Relaxed crystal structures

Hf12Zr24C36O (P2/m), no spin, relaxed in r2SCAN:
{"group": "P2/m", "cell": {"a": 11.536, "b": 9.906, "c": 8.18, "beta": 89.46}, "sites": [["Hf", "1a", 0, 0, 0], ["Hf", "2i", 0, 0.334, 0], ["Hf", "1d", 0.5, 0, 0], ["Hf", "2j", 0.5, 0.3302, 0], ["Hf", "2n", 0.2458, 0.5, -0.0065], ["Hf", "4o", 0.2495, 0.1654, -0.0024], ["Zr", "2m", 0.1687, 0, 0.3284], ["Zr", "4o", 0.1629, 0.3314, 0.3308], ["Zr", "2n", 0.3971, 0.5, 0.2951], ["Zr", "4o", 0.4141, 0.1661, 0.3269], ["Zr", "2m", 0.6652, 0, 0.3348], ["Zr", "4o", 0.6687, 0.3362, 0.3311], ["Zr", "2n", 0.917, 0.5, 0.3338], ["Zr", "4o", 0.9142, 0.1692, 0.3282], ["O", "1c", 0, 0, 0.5], ["C", "2k", 0, 0.3311, 0.5], ["C", "1g", 0.5, 0, 0.5], ["C", "2l", 0.5, 0.3584, 0.5], ["C", "1h", 0.5, 0.5, 0.5], ["C", "2n", 0.2462, 0.5, 0.4965], ["C", "4o", 0.2493, 0.1666, 0.4985], ["C", "2m", 0.1654, 0, 0.8329], ["C", "4o", 0.1657, 0.3312, 0.8322], ["C", "2n", 0.4166, 0.5, 0.8387], ["C", "4o", 0.4174, 0.167, 0.8345], ["C", "2m", 0.6675, 0, 0.8349], ["C", "4o", 0.6709, 0.3282, 0.845], ["C", "2n", 0.9181, 0.5, 0.8392], ["C", "4o", 0.9177, 0.1651, 0.835]]}

Hf12Zr24C36N (P2/m), no spin, relaxed in r2SCAN:
{"group": "P2/m", "cell": {"a": 11.536, "b": 9.908, "c": 8.18, "beta": 89.49}, "sites": [["Hf", "1a", 0, 0, 0], ["Hf", "2i", 0, 0.3333, 0], ["Hf", "1d", 0.5, 0, 0], ["Hf", "2j", 0.5, 0.3302, 0], ["Hf", "2n", 0.2454, 0.5, -0.0077], ["Hf", "4o", 0.2486, 0.1651, -0.0029], ["Zr", "2m", 0.1652, 0, 0.3319], ["Zr", "4o", 0.163, 0.3318, 0.3304], ["Zr", "2n", 0.397, 0.5, 0.2943], ["Zr", "4o", 0.4133, 0.1655, 0.3264], ["Zr", "2m", 0.6651, 0, 0.3346], ["Zr", "4o", 0.6694, 0.3355, 0.331], ["Zr", "2n", 0.9172, 0.5, 0.3339], ["Zr", "4o", 0.9162, 0.1663, 0.3322], ["N", "1c", 0, 0, 0.5], ["C", "2k", 0, 0.3318, 0.5], ["C", "1g", 0.5, 0, 0.5], ["C", "2l", 0.5, 0.3593, 0.5], ["C", "1h", 0.5, 0.5, 0.5], ["C", "2n", 0.2462, 0.5, 0.4958], ["C", "4o", 0.25, 0.167, 0.4986], ["C", "2m", 0.1658, 0, 0.834], ["C", "4o", 0.1664, 0.332, 0.8329], ["C", "2n", 0.4169, 0.5, 0.839], ["C", "4o", 0.4173, 0.167, 0.8342], ["C", "2m", 0.6665, 0, 0.8352], ["C", "4o", 0.6707, 0.3281, 0.8445], ["C", "2n", 0.9181, 0.5, 0.8387], ["C", "4o", 0.9175, 0.1655, 0.836]]}
